Relaxed structures: P42/mcm AgTaF6(102) on P3221 SiO2(01-11)

1 cell of AgTaF6(102) on 2 of SiO2(01-11), with [010] along [2-1-10]; the film is strained by +0.8% and −1.6% in the plane and +0.3% along its normal. The learned potential PET-MAD placed the film on the substrate, for up to three pairs of terminations. DFT then relaxed up to 6 Å on each side of the interface, with the rest of the substrate held and the rest of the film rigid, and the same atoms of each slab alone.

The interface (12 Ag, 72 F, 72 O, 36 Si and 12 Ta atoms), relaxed in r2SCAN+rVV10:
204
Lattice="4.874 0 0 0 13.6808 0 0 0 53.76" pbc="T T F"
O 3.545 5.478 6.698
O 1.108 12.318 6.698
O 1.809 3.472 7.497
O 4.245 10.313 7.497
Si 2.731 4.816 7.812
Si 0.294 11.656 7.812
O 4.761 1.616 7.962
O 2.324 8.456 7.962
Si 1.31 2.265 8.383
Si 3.747 9.106 8.383
O 2.303 0.99 8.511
O 4.74 7.83 8.511
O 1.646 5.864 8.601
O 4.083 12.705 8.601
Si 3.807 0.562 8.668
Si 1.37 7.403 8.668
O 3.58 4.306 9.17
O 1.143 11.146 9.17
O 1.1 2.708 9.943
O 3.537 9.549 9.943
O 4.152 0.84 10.614
O 1.715 7.68 10.614
Si 3.594 4.703 10.701
Si 1.157 11.543 10.701
O 4.586 5.973 10.985
O 2.149 12.813 10.985
Si 0.173 2.236 11.135
Si 2.61 9.077 11.135
O 2.179 5.136 11.336
O 4.616 11.976 11.336
O 4.017 3.386 11.564
Si 1.16 6.329 11.556
O 1.58 10.226 11.564
Si 3.597 13.17 11.556
O 1.107 1.922 12.391
O 3.544 8.762 12.391
O 1.107 6.646 13.131
O 3.544 13.487 13.131
Si 1.132 2.183 13.986
Si 3.569 9.024 13.986
O 4.112 5.115 14.135
O 1.675 11.955 14.135
O 2.092 3.444 14.307
O 4.529 10.285 14.307
Si 0.173 6.402 14.422
Si 2.61 13.242 14.422
O 4.529 2.519 14.537
O 2.092 9.36 14.537
O 1.675 0.849 14.709
O 4.112 7.689 14.709
Si 3.569 3.78 14.857
Si 1.132 10.621 14.857
O 1.107 6.158 15.712
O 3.544 12.998 15.712
O 3.544 4.042 16.453
O 1.107 10.882 16.453
Si 1.132 6.419 17.308
Si 3.569 13.259 17.308
O 1.675 2.51 17.456
O 4.112 9.351 17.456
O 4.529 0.84 17.628
O 2.092 7.68 17.628
Si 2.61 3.797 17.744
Si 0.173 10.638 17.744
O 4.529 6.755 17.858
O 2.092 13.595 17.858
O 1.675 5.085 18.031
O 4.112 11.925 18.031
Si 1.132 1.176 18.179
Si 3.569 8.016 18.179
O 3.544 3.553 19.034
O 1.107 10.393 19.034
O 1.107 1.437 19.774
O 3.544 8.277 19.774
Si 3.6 3.824 20.628
Si 1.094 10.669 20.63
O 4.01 13.592 20.579
O 1.713 6.765 20.863
O 2.043 11.929 20.922
Si 0.099 1.139 20.988
O 4.57 5.075 20.969
Si 2.634 8.071 21.106
O 2.126 4.165 21.169
O 4.485 11.019 21.165
O 4.131 2.478 21.346
O 1.665 9.344 21.363
Si 3.519 12.304 21.437
Si 1.17 5.407 21.545
O 0.969 0.715 22.266
O 3.543 7.879 22.438
O 3.516 12.716 22.983
O 1.152 5.615 23.147
O 2.128 2.522 23.708
Si 1.145 1.234 23.773
Si 3.779 8.146 24.019
O 3.965 4.309 24.126
O 4.825 9.371 24.193
O 1.89 11.179 24.255
O 4.6 1.727 24.384
Si 3.453 2.852 24.54
Si 0.235 5.408 24.463
Si 2.849 12.511 24.462
O 1.792 0.086 24.685
O 4.371 6.832 24.751
O 2.403 8.601 24.763
Si 1.345 9.819 24.828
O 3.9 12.377 25.603
O 1.139 4.838 25.686
F 3.022 2.784 26.066
F 1.013 10.066 26.431
Ag 4.568 0.36 26.764
F 3.996 5.191 27.139
F 0.397 2.583 27.253
Ta 0.869 4.417 27.559
F 3.149 11.182 27.817
F 1.513 6.186 27.934
F 2.255 8.758 28.165
F 0.713 12.1 28.234
F 2.359 3.752 28.477
Ta 1.596 10.492 28.544
Ag 3.665 6.936 28.688
F 4.863 9.648 29.135
F 0.016 4.443 29.306
F 2.633 0.049 30.118
F 0.572 7.056 30.156
F 2.177 10.713 30.29
F 2.945 8.179 30.846
F 0.515 1.624 30.885
F 2.514 5.578 31.226
F 0.583 12.608 31.249
Ag 4.236 3.821 31.524
Ta 1.715 0.409 31.717
Ta 1.594 7.176 31.744
Ag 4.159 10.761 31.819
F 2.815 1.915 32.103
F 0.625 8.779 32.095
F 0.295 6.125 32.659
F 2.981 12.969 32.659
F 0.679 0.497 33.344
F 2.596 7.337 33.343
F 0.683 3.215 33.472
F 2.59 10.057 33.471
F 2.98 4.437 34.158
F 0.292 11.275 34.159
F 2.622 1.862 34.779
F 0.654 8.702 34.782
Ag 4.066 0.038 35.109
Ta 1.639 3.457 35.105
Ag 4.082 6.876 35.108
Ta 1.635 10.298 35.105
F 0.66 5.053 35.424
F 2.613 11.895 35.422
F 0.295 2.483 36.054
F 2.981 9.326 36.054
F 2.596 3.694 36.737
F 0.679 10.535 36.738
F 2.59 6.414 36.866
F 0.683 13.253 36.867
F 2.98 0.795 37.553
F 0.292 7.632 37.554
F 0.654 5.059 38.177
F 2.622 11.9 38.174
Ag 4.082 3.233 38.503
Ta 1.635 6.655 38.5
Ag 4.066 10.076 38.504
Ta 1.639 13.494 38.5
F 0.66 1.41 38.819
F 2.613 8.252 38.817
F 2.981 5.683 39.449
F 0.295 12.521 39.449
F 2.596 0.051 40.132
F 0.679 6.892 40.133
F 2.59 2.772 40.261
F 0.683 9.61 40.262
F 0.292 3.99 40.949
F 2.98 10.832 40.948
F 0.639 1.403 41.613
F 2.627 8.246 41.614
Ta 1.626 3.008 41.879
Ta 1.646 9.852 41.881
Ag 3.995 13.253 42.039
Ag 4.143 6.423 42.051
F 2.608 4.607 42.189
F 0.678 11.462 42.187
F 2.968 1.991 42.805
F 0.298 8.847 42.808
F 0.734 3.28 43.548
F 2.536 10.121 43.55
F 0.842 6.09 43.768
F 2.47 12.922 43.793
F 0.295 0.5 44.537
F 3.03 7.327 44.496
F 2.937 4.701 44.928
F 0.355 11.547 44.923
Ag 3.933 2.567 45.093
Ag 4.194 9.426 45.115
Ta 1.796 6.159 45.441
Ta 1.509 12.981 45.463
F 2.6 0.812 45.935
F 0.724 7.691 45.892
F 0.597 4.895 46.159
F 2.695 11.69 46.162
F 2.756 6.423 47.02
F 0.549 13.219 47.046

The strained slab of P42/mcm AgTaF6(102) alone (12 Ag, 72 F and 12 Ta atoms), relaxed in r2SCAN+rVV10:
96
Lattice="4.874 0 0 0 13.6808 0 0 0 33.6" pbc="T T F"
F 2.718 3.719 6.621
F 0.642 10.647 6.564
F 0.554 5.205 7.505
F 2.761 12.147 7.505
F 2.671 9.344 7.672
F 0.713 2.416 7.759
Ta 1.772 3.953 8.213
Ta 1.569 10.837 8.171
Ag 4.145 0.661 8.478
Ag 3.962 7.538 8.513
F 2.896 5.42 8.725
F 0.409 12.254 8.728
F 0.349 9.615 9.046
F 3.031 2.794 9.128
F 2.521 10.869 9.846
F 0.834 4.002 9.895
F 0.732 6.816 10.082
F 2.518 13.674 10.083
F 0.256 1.236 10.812
F 2.975 8.102 10.813
F 2.602 5.494 11.459
F 0.675 12.314 11.46
Ag 4.122 3.675 11.604
Ag 4.004 10.532 11.634
Ta 1.619 0.261 11.744
Ta 1.625 7.099 11.745
F 2.584 1.879 12.004
F 0.652 8.715 12
F 0.281 6.138 12.683
F 2.966 12.982 12.683
F 0.665 0.509 13.368
F 2.582 7.349 13.367
F 0.669 3.228 13.496
F 2.576 10.07 13.496
F 2.966 4.45 14.183
F 0.277 11.288 14.184
F 2.607 1.875 14.804
F 0.64 8.714 14.806
Ag 4.052 0.051 15.134
Ta 1.625 3.469 15.13
Ag 4.068 6.888 15.133
Ta 1.621 10.31 15.129
F 0.646 5.066 15.449
F 2.599 11.907 15.446
F 0.281 2.495 16.078
F 2.966 9.339 16.078
F 2.582 3.706 16.762
F 0.665 10.547 16.763
F 2.576 6.427 16.89
F 0.669 13.266 16.891
F 2.966 0.807 17.578
F 0.277 7.645 17.578
F 0.64 5.072 18.201
F 2.607 11.913 18.199
Ag 4.068 3.245 18.527
Ta 1.621 6.668 18.524
Ag 4.052 10.089 18.529
Ta 1.625 13.507 18.524
F 0.646 1.423 18.843
F 2.599 8.265 18.841
F 2.966 5.696 19.473
F 0.281 12.533 19.473
F 2.582 0.064 20.157
F 0.665 6.904 20.157
F 2.576 2.784 20.285
F 0.669 9.623 20.286
F 0.277 4.002 20.973
F 2.966 10.845 20.972
F 0.624 1.416 21.637
F 2.613 8.258 21.638
Ta 1.611 3.021 21.904
Ta 1.631 9.865 21.905
Ag 4.129 6.435 22.075
Ag 3.98 13.266 22.064
F 2.594 4.619 22.213
F 0.663 11.474 22.212
F 2.953 2.003 22.829
F 0.283 8.86 22.832
F 0.72 3.293 23.573
F 2.522 10.133 23.574
F 0.827 6.102 23.793
F 2.456 12.935 23.817
F 3.016 7.34 24.521
F 0.281 0.512 24.561
F 0.341 11.559 24.948
F 2.923 4.714 24.953
Ag 3.918 2.579 25.118
Ag 4.18 9.439 25.139
Ta 1.782 6.171 25.465
Ta 1.495 12.993 25.487
F 0.71 7.704 25.916
F 2.586 0.825 25.959
F 0.583 4.907 26.184
F 2.681 11.702 26.186
F 2.741 6.436 27.044
F 0.535 13.232 27.071
